Relaxed structures from a DFT study of Mn at the Σ3 (111)[1-10] symmetric tilt grain boundary in fcc Rh

They can include metastable forms and reference structures, such as a clean host or a free molecule. Learned potentials proposed many of the starting structures, and made any amorphous part.

A periodic cell (MnRh143, net moment 2.3 μB), relaxed in r2SCAN with the first 12 atoms held:
144
Lattice="8.0623 4.6548 0 -8.0623 4.6548 0 0 0 26.3366" pbc="T T T"
Rh -0.672 1.163 0
Rh 2.016 1.164 0
Rh -4.703 3.491 0
Rh -2.016 3.491 0
Rh 0.672 3.491 0
Rh 3.359 3.491 0
Rh 6.047 3.491 0
Rh -3.359 5.818 0
Rh -0.672 5.818 0
Rh 2.016 5.818 0
Rh 4.703 5.818 0
Rh 0.672 8.146 0
Rh 0.671 0.387 2.2
Rh -3.361 2.714 2.2
Rh -0.674 2.714 2.2
Rh 2.014 2.715 2.2
Rh 4.702 2.714 2.201
Rh -4.705 5.041 2.201
Rh -2.017 5.042 2.201
Rh 0.671 5.041 2.201
Rh 3.358 5.042 2.2
Rh 6.045 5.043 2.201
Rh -0.674 7.369 2.201
Rh 2.014 7.369 2.2
Rh -2.019 1.94 4.392
Rh 0.669 1.938 4.388
Rh 3.356 1.937 4.386
Rh -6.051 4.264 4.392
Rh -3.363 4.265 4.386
Rh -0.674 4.265 4.386
Rh 2.014 4.264 4.392
Rh 4.701 4.266 4.386
Rh 7.387 4.266 4.386
Rh -2.019 6.592 4.391
Rh 0.669 6.592 4.386
Rh 3.356 6.592 4.388
Rh -0.675 1.158 6.586
Rh 2.014 1.164 6.586
Rh -4.703 3.49 6.586
Rh -2.02 3.484 6.577
Rh 0.665 3.49 6.586
Rh 3.351 3.491 6.577
Rh -3.361 5.817 6.585
Rh -0.677 5.817 6.585
Rh 2.009 5.819 6.586
Rh 4.698 5.813 6.586
Rh -2.019 8.142 6.585
Rh 0.673 8.146 6.577
Rh -3.361 2.712 8.783
Rh -0.678 2.712 8.783
Rh 2.011 2.715 8.783
Rh -7.393 5.039 8.783
Rh -4.703 5.043 8.786
Rh -2.02 5.042 8.781
Rh 0.664 5.043 8.786
Rh 3.353 5.039 8.783
Rh 6.043 5.036 8.786
Rh -3.362 7.367 8.781
Rh -0.677 7.367 8.781
Rh 2.011 7.37 8.783
Rh -2.021 1.937 10.97
Rh 0.666 1.937 10.969
Rh -6.052 4.264 10.97
Rh -3.359 4.272 10.969
Rh -0.683 4.272 10.97
Rh 2.01 4.264 10.97
Rh 4.702 4.255 10.97
Rh -4.699 6.592 10.969
Mn -2.021 6.591 10.978
Rh 0.657 6.591 10.97
Rh 3.354 6.591 10.969
Rh -0.682 8.911 10.97
Rh -0.68 1.16 13.169
Rh -4.711 3.488 13.168
Rh -2.023 3.49 13.165
Rh 0.666 3.488 13.169
Rh 3.354 3.486 13.165
Rh 6.04 3.489 13.166
Rh -6.053 5.813 13.168
Rh -3.367 5.814 13.166
Rh -0.677 5.814 13.166
Rh 2.008 5.813 13.169
Rh 4.698 5.815 13.169
Rh 0.664 8.141 13.166
Rh -2.019 1.937 15.37
Rh 0.668 1.937 15.369
Rh 3.355 1.939 15.37
Rh -6.051 4.265 15.37
Rh -3.362 4.263 15.37
Rh -0.677 4.263 15.37
Rh 2.012 4.265 15.37
Rh 4.697 4.264 15.37
Rh -2.019 6.592 15.357
Rh 0.669 6.593 15.37
Rh 3.356 6.592 15.369
Rh -0.674 8.919 15.37
Rh 0.667 0.385 17.556
Rh -3.363 2.713 17.556
Rh -0.676 2.713 17.556
Rh 2.012 2.713 17.556
Rh -4.707 5.04 17.558
Rh -2.02 5.041 17.556
Rh 0.667 5.041 17.558
Rh 3.355 5.04 17.556
Rh 6.043 5.04 17.558
Rh -3.363 7.367 17.556
Rh -0.677 7.367 17.556
Rh 2.011 7.367 17.556
Rh -0.675 1.162 19.752
Rh 2.012 1.162 19.752
Rh -4.706 3.489 19.752
Rh -2.019 3.489 19.752
Rh 0.669 3.489 19.752
Rh 3.356 3.489 19.752
Rh 6.044 3.489 19.753
Rh -3.362 5.817 19.753
Rh -0.675 5.817 19.753
Rh 2.013 5.816 19.752
Rh 4.7 5.817 19.752
Rh 0.668 8.144 19.752
Rh -2.017 1.938 21.948
Rh 0.67 1.939 21.948
Rh 3.358 1.938 21.949
Rh -6.049 4.266 21.948
Rh -3.361 4.266 21.949
Rh -0.674 4.266 21.949
Rh 2.014 4.266 21.948
Rh 4.701 4.266 21.949
Rh 7.388 4.266 21.949
Rh -2.018 6.593 21.949
Rh 0.67 6.593 21.949
Rh 3.358 6.593 21.948
Rh 0.67 0.387 24.136
Rh -3.361 2.714 24.136
Rh -0.674 2.714 24.136
Rh 2.014 2.714 24.136
Rh 4.701 2.714 24.137
Rh -4.705 5.042 24.137
Rh -2.018 5.042 24.136
Rh 0.67 5.042 24.136
Rh 3.357 5.042 24.136
Rh 6.045 5.042 24.136
Rh -0.674 7.369 24.136
Rh 2.014 7.369 24.136

A periodic cell (MnRh143, net moment 2.2 μB), relaxed in r2SCAN with the first 12 atoms held:
144
Lattice="8.0623 4.6548 0 -8.0623 4.6548 0 0 0 26.3366" pbc="T T T"
Rh -0.672 1.163 0
Rh 2.016 1.164 0
Rh -4.703 3.491 0
Rh -2.016 3.491 0
Rh 0.672 3.491 0
Rh 3.359 3.491 0
Rh 6.047 3.491 0
Rh -3.359 5.818 0
Rh -0.672 5.818 0
Rh 2.016 5.818 0
Rh 4.703 5.818 0
Rh 0.672 8.146 0
Rh 0.67 0.387 2.201
Rh -3.361 2.714 2.201
Rh -0.673 2.714 2.201
Rh 2.014 2.714 2.201
Rh 4.701 2.714 2.2
Rh -4.704 5.042 2.2
Rh -2.018 5.042 2.2
Rh 0.67 5.041 2.201
Rh 3.358 5.042 2.201
Rh 6.045 5.041 2.201
Rh -0.674 7.369 2.201
Rh 2.014 7.369 2.201
Rh -2.019 1.938 4.388
Rh 0.669 1.938 4.388
Rh 3.357 1.937 4.388
Rh -6.051 4.264 4.389
Rh -3.362 4.265 4.388
Rh -0.674 4.264 4.389
Rh 2.012 4.265 4.388
Rh 4.7 4.266 4.39
Rh 7.388 4.265 4.388
Rh -2.019 6.592 4.388
Rh 0.669 6.592 4.388
Rh 3.356 6.592 4.388
Rh -0.676 1.162 6.584
Rh -4.707 3.49 6.583
Rh -2.019 3.489 6.583
Rh 0.669 3.488 6.588
Rh 3.356 3.488 6.583
Rh 6.042 3.488 6.583
Rh -6.05 5.815 6.583
Rh -3.363 5.816 6.588
Rh -0.676 5.815 6.583
Rh 2.012 5.816 6.584
Rh 4.699 5.817 6.588
Rh 0.667 8.143 6.588
Rh 0.669 0.387 8.783
Rh -3.364 2.706 8.771
Rh -0.679 2.713 8.782
Rh 2.005 2.716 8.771
Rh -4.706 5.041 8.784
Rh -2.021 5.041 8.784
Rh 0.666 5.042 8.782
Rh 3.354 5.037 8.782
Rh 6.044 5.037 8.782
Rh -3.363 7.366 8.784
Rh -0.67 7.371 8.771
Rh 2.014 7.368 8.783
Rh -2.024 1.937 10.97
Rh 0.668 1.938 10.97
Rh -6.048 4.266 10.972
Rh -3.365 4.266 10.974
Rh -0.682 4.266 10.972
Rh 2.009 4.261 10.97
Rh 4.697 4.258 10.972
Rh -4.706 6.589 10.974
Rh -2.023 6.589 10.974
Rh 0.664 6.592 10.97
Rh 3.356 6.591 10.97
Rh -0.677 8.916 10.97
Rh -0.679 1.16 13.169
Rh -4.712 3.492 13.169
Rh -2.021 3.493 13.169
Rh 0.665 3.486 13.169
Rh 3.358 3.486 13.169
Rh 6.034 3.486 13.169
Rh -6.05 5.81 13.169
Mn -3.366 5.814 13.169
Rh -0.682 5.81 13.169
Rh 2.009 5.814 13.169
Rh 4.696 5.814 13.169
Rh 0.664 8.141 13.169
Rh -2.023 1.937 15.368
Rh 0.669 1.938 15.367
Rh -6.047 4.266 15.366
Rh -3.364 4.266 15.364
Rh -0.682 4.266 15.366
Rh 2.01 4.261 15.368
Rh 4.698 4.258 15.366
Rh -4.706 6.59 15.364
Rh -2.023 6.59 15.363
Rh 0.665 6.593 15.368
Rh 3.357 6.592 15.368
Rh -0.677 8.916 15.368
Rh 0.669 0.387 17.555
Rh -3.364 2.705 17.567
Rh -0.68 2.712 17.555
Rh 2.005 2.715 17.567
Rh -4.707 5.04 17.553
Rh -2.021 5.04 17.553
Rh 0.665 5.042 17.555
Rh 3.353 5.037 17.555
Rh 6.043 5.037 17.555
Rh -3.364 7.366 17.553
Rh -0.671 7.37 17.566
Rh 2.014 7.367 17.555
Rh 0.669 3.488 19.75
Rh -3.363 5.816 19.749
Rh 4.699 5.817 19.75
Rh 0.666 8.143 19.749
Rh -0.676 1.161 19.753
Rh -4.707 3.489 19.754
Rh -2.019 3.489 19.755
Rh 3.356 3.488 19.755
Rh 6.042 3.488 19.755
Rh -6.05 5.815 19.754
Rh -0.676 5.815 19.755
Rh 2.012 5.816 19.753
Rh -2.018 1.938 21.949
Rh 0.669 1.938 21.949
Rh 3.357 1.938 21.949
Rh -6.05 4.265 21.947
Rh -3.362 4.266 21.949
Rh -0.673 4.265 21.948
Rh 2.013 4.265 21.949
Rh 4.7 4.266 21.948
Rh 7.388 4.265 21.949
Rh -2.018 6.592 21.949
Rh 0.669 6.593 21.949
Rh 3.357 6.593 21.949
Rh 0.669 0.386 24.136
Rh -3.362 2.714 24.136
Rh -0.674 2.714 24.136
Rh 2.013 2.714 24.136
Rh 4.701 2.713 24.137
Rh -4.705 5.042 24.137
Rh -2.018 5.041 24.137
Rh 0.669 5.041 24.136
Rh 3.357 5.041 24.136
Rh 6.044 5.041 24.136
Rh -0.674 7.368 24.136
Rh 2.013 7.368 24.136

A slab (MnRh143, net moment 5 μB), relaxed in r2SCAN with the first 12 atoms held:
144
Lattice="8.0623 4.6548 0 -8.0623 4.6548 0 0 0 37.06" pbc="T T F"
Rh -0.671 1.163 19.633
Rh -4.702 3.491 19.633
Rh -2.015 3.491 19.633
Rh 0.672 3.491 19.633
Rh 3.36 3.491 19.633
Rh 6.047 3.491 19.633
Rh -6.046 5.818 19.633
Rh -3.359 5.818 19.633
Rh -0.671 5.818 19.633
Rh 2.016 5.818 19.633
Rh 4.704 5.818 19.633
Rh 0.672 8.146 19.633
Rh -0.68 1.164 6.515
Rh -4.713 3.487 6.514
Rh -2.018 3.49 6.514
Rh 0.658 3.491 6.513
Rh 3.353 3.488 6.515
Rh 6.038 3.489 6.514
Rh -6.054 5.813 6.514
Rh -3.364 5.812 6.515
Rh -0.68 5.807 6.513
Rh 2.003 5.812 6.514
Rh 4.694 5.813 6.514
Rh 0.665 8.143 6.515
Mn -0.678 4.264 8.648
Rh -2.013 1.949 8.659
Rh 0.658 1.949 8.659
Rh 3.351 1.938 8.663
Rh -6.053 4.265 8.662
Rh -3.351 4.265 8.659
Rh 1.996 4.266 8.659
Rh 4.697 4.264 8.662
Rh -2.015 6.579 8.659
Rh 0.66 6.579 8.659
Rh 3.355 6.593 8.663
Rh -0.678 8.916 8.663
Rh 0.665 0.383 10.837
Rh -3.36 2.716 10.835
Rh -0.677 2.712 10.841
Rh 2.004 2.716 10.835
Rh 4.696 2.713 10.837
Rh -4.71 5.041 10.836
Rh -2.022 5.04 10.841
Rh 0.666 5.04 10.842
Rh 3.354 5.041 10.836
Rh 6.042 5.038 10.836
Rh -0.678 7.36 10.835
Rh 2.011 7.367 10.836
Rh 2.007 1.162 13.044
Rh -4.706 3.491 13.044
Rh -2.019 3.489 13.043
Rh 0.665 3.489 13.044
Rh 3.352 3.491 13.044
Rh -0.677 5.814 13.044
Rh 4.701 5.817 13.044
Rh -2.022 8.14 13.044
Rh 0.667 8.14 13.044
Rh -0.677 1.156 13.051
Rh -3.369 5.818 13.051
Rh 2.014 5.818 13.051
Rh -2.02 1.938 15.245
Rh 0.669 1.938 15.245
Rh -6.05 4.265 15.242
Rh -3.363 4.264 15.245
Rh -0.675 4.265 15.24
Rh 2.013 4.264 15.245
Rh 4.7 4.265 15.242
Rh 7.387 4.268 15.237
Rh -4.704 6.591 15.238
Rh -2.018 6.593 15.245
Rh 0.668 6.593 15.245
Rh 3.353 6.591 15.238
Rh 0.67 0.386 17.431
Rh -3.362 2.714 17.43
Rh -0.673 2.715 17.431
Rh 2.015 2.714 17.431
Rh 4.701 2.714 17.431
Rh -4.705 5.042 17.431
Rh -2.017 5.042 17.431
Rh 0.67 5.042 17.431
Rh 3.358 5.042 17.431
Rh 6.045 5.041 17.431
Rh -0.673 7.37 17.43
Rh 2.015 7.369 17.431
Rh 0.672 0.387 21.835
Rh -3.359 2.715 21.835
Rh -0.672 2.715 21.835
Rh 2.016 2.715 21.835
Rh -4.703 5.042 21.835
Rh -2.015 5.042 21.835
Rh 0.672 5.042 21.835
Rh 3.36 5.042 21.835
Rh 6.047 5.042 21.835
Rh -3.359 7.369 21.835
Rh -0.672 7.369 21.835
Rh 2.016 7.369 21.835
Rh -2.016 1.938 24.024
Rh 0.671 1.938 24.024
Rh -6.047 4.265 24.024
Rh -3.36 4.265 24.024
Rh -0.673 4.265 24.024
Rh 2.015 4.265 24.024
Rh 4.702 4.265 24.024
Rh -4.704 6.593 24.024
Rh -2.016 6.593 24.024
Rh 0.671 6.593 24.024
Rh 3.359 6.593 24.024
Rh -0.672 8.92 24.024
Rh -0.674 1.161 26.23
Rh -4.705 3.488 26.23
Rh -2.018 3.489 26.23
Rh 0.67 3.488 26.23
Rh 3.357 3.489 26.23
Rh -6.049 5.816 26.23
Rh -3.361 5.816 26.23
Rh -0.674 5.816 26.23
Rh 2.014 5.816 26.23
Rh 4.701 5.816 26.23
Rh -2.018 8.143 26.23
Rh 0.67 8.143 26.23
Rh -3.361 2.713 28.409
Rh -0.673 2.713 28.409
Rh 2.014 2.713 28.409
Rh -7.392 5.04 28.409
Rh -4.704 5.04 28.409
Rh -2.017 5.041 28.409
Rh 0.671 5.04 28.409
Rh 3.358 5.04 28.409
Rh 6.046 5.04 28.409
Rh -3.36 7.368 28.409
Rh -0.673 7.368 28.409
Rh 2.015 7.368 28.409
Rh -2.019 1.936 30.562
Rh 0.668 1.936 30.562
Rh -6.05 4.263 30.562
Rh -3.363 4.263 30.562
Rh -0.675 4.263 30.562
Rh 2.012 4.263 30.562
Rh 4.7 4.263 30.562
Rh -4.706 6.591 30.562
Rh -2.019 6.591 30.562
Rh 0.668 6.591 30.562
Rh 3.356 6.591 30.562
Rh -0.675 8.918 30.562

A slab (MnRh143, net moment 2.1 μB), relaxed in r2SCAN with the first 12 atoms held:
144
Lattice="8.0623 4.6548 0 -8.0623 4.6548 0 0 0 37.06" pbc="T T F"
Rh -0.671 1.163 19.633
Rh -4.702 3.491 19.633
Rh -2.015 3.491 19.633
Rh 0.672 3.491 19.633
Rh 3.36 3.491 19.633
Rh 6.047 3.491 19.633
Rh -6.046 5.818 19.633
Rh -3.359 5.818 19.633
Rh -0.671 5.818 19.633
Rh 2.016 5.818 19.633
Rh 4.704 5.818 19.633
Rh 0.672 8.146 19.633
Rh -0.678 1.16 6.509
Rh 2.01 1.16 6.509
Rh -4.709 3.487 6.509
Rh -2.022 3.487 6.509
Rh 0.666 3.487 6.509
Rh 3.353 3.487 6.509
Rh 6.041 3.487 6.509
Rh -3.365 5.814 6.509
Rh -0.678 5.814 6.509
Rh 2.01 5.814 6.509
Rh 4.697 5.814 6.509
Rh 0.666 8.142 6.509
Rh -2.019 1.937 8.662
Rh 0.669 1.937 8.662
Rh 3.356 1.937 8.662
Rh -6.05 4.264 8.662
Rh -3.362 4.264 8.662
Rh -0.675 4.264 8.662
Rh 2.013 4.264 8.662
Rh 4.7 4.264 8.662
Rh 7.387 4.264 8.662
Rh -2.019 6.592 8.662
Rh 0.669 6.592 8.662
Rh 3.356 6.592 8.662
Rh 0.668 0.385 10.84
Rh -3.363 2.713 10.84
Rh -0.675 2.713 10.84
Rh 2.012 2.713 10.84
Rh 4.699 2.712 10.84
Rh -4.707 5.04 10.84
Rh -2.019 5.04 10.84
Rh 0.668 5.04 10.84
Rh 3.356 5.04 10.84
Rh 6.043 5.04 10.84
Rh -0.676 7.367 10.84
Rh 2.012 7.367 10.84
Rh -0.675 1.161 13.046
Rh 2.012 1.161 13.045
Rh -4.706 3.489 13.045
Rh -2.019 3.488 13.046
Rh 0.669 3.489 13.046
Rh 3.356 3.489 13.046
Rh 6.043 3.488 13.045
Rh -3.363 5.816 13.045
Rh -0.675 5.816 13.045
Rh 2.012 5.816 13.046
Rh 4.7 5.816 13.046
Rh 0.669 8.143 13.046
Rh -2.018 1.938 15.243
Rh 0.67 1.938 15.242
Rh 3.357 1.938 15.243
Rh -6.049 4.265 15.243
Rh -3.361 4.265 15.243
Rh -0.674 4.265 15.242
Rh 2.013 4.265 15.243
Rh 4.701 4.265 15.242
Rh 7.388 4.265 15.242
Rh -2.018 6.593 15.242
Rh 0.67 6.593 15.242
Rh 3.357 6.593 15.243
Rh 0.671 0.387 17.431
Rh -3.36 2.714 17.432
Rh -0.673 2.714 17.431
Rh 2.015 2.714 17.432
Rh 4.702 2.714 17.431
Rh -4.704 5.042 17.431
Rh -2.016 5.042 17.431
Rh 0.671 5.042 17.431
Rh 3.359 5.042 17.431
Rh 6.046 5.042 17.431
Rh -0.673 7.369 17.431
Rh 2.015 7.369 17.432
Rh 0.672 0.387 21.834
Rh -3.359 2.715 21.834
Rh -0.671 2.715 21.834
Rh 2.016 2.715 21.834
Rh -4.705 5.041 21.838
Rh -2.015 5.044 21.836
Rh 0.674 5.041 21.837
Rh 3.36 5.042 21.834
Rh 6.047 5.045 21.837
Rh -3.358 7.369 21.836
Rh -0.673 7.369 21.835
Rh 2.016 7.37 21.834
Rh -2.016 1.942 24.027
Rh 0.671 1.939 24.021
Rh -6.05 4.265 24.027
Rh -3.361 4.267 24.022
Rh -0.671 4.268 24.022
Rh 2.018 4.264 24.027
Rh 4.704 4.266 24.022
Rh 7.388 4.266 24.022
Rh -4.703 6.592 24.022
Rh -2.016 6.593 24.031
Rh 0.671 6.592 24.022
Rh 3.359 6.593 24.021
Rh -0.671 1.158 26.229
Rh 2.016 1.166 26.229
Rh -4.7 3.49 26.229
Rh -2.018 3.482 26.215
Rh 0.665 3.49 26.229
Rh 3.351 3.493 26.215
Rh -3.36 5.817 26.236
Rh -0.674 5.817 26.235
Rh 2.011 5.821 26.229
Rh 4.699 5.812 26.229
Rh -2.017 8.143 26.235
Rh 0.676 8.148 26.215
Rh -3.355 2.713 28.405
Rh -0.678 2.713 28.405
Rh 2.017 2.719 28.405
Rh -7.389 5.037 28.405
Rh -4.7 5.044 28.413
Rh 0.666 5.044 28.413
Rh 3.354 5.037 28.405
Rh 6.046 5.036 28.413
Rh -2.017 5.054 28.425
Rh -3.35 7.362 28.425
Rh -0.684 7.362 28.425
Rh 2.012 7.373 28.405
Rh -2.019 1.944 30.563
Rh 0.669 1.937 30.57
Rh -6.056 4.261 30.563
Rh -3.375 4.261 30.561
Rh -0.662 4.259 30.56
Rh 2.018 4.261 30.563
Rh 4.702 4.278 30.56
Rh 7.385 4.276 30.561
Rh -4.716 6.583 30.561
Rh 0.678 6.584 30.561
Rh 3.356 6.592 30.57
Mn -2.019 6.592 30.71
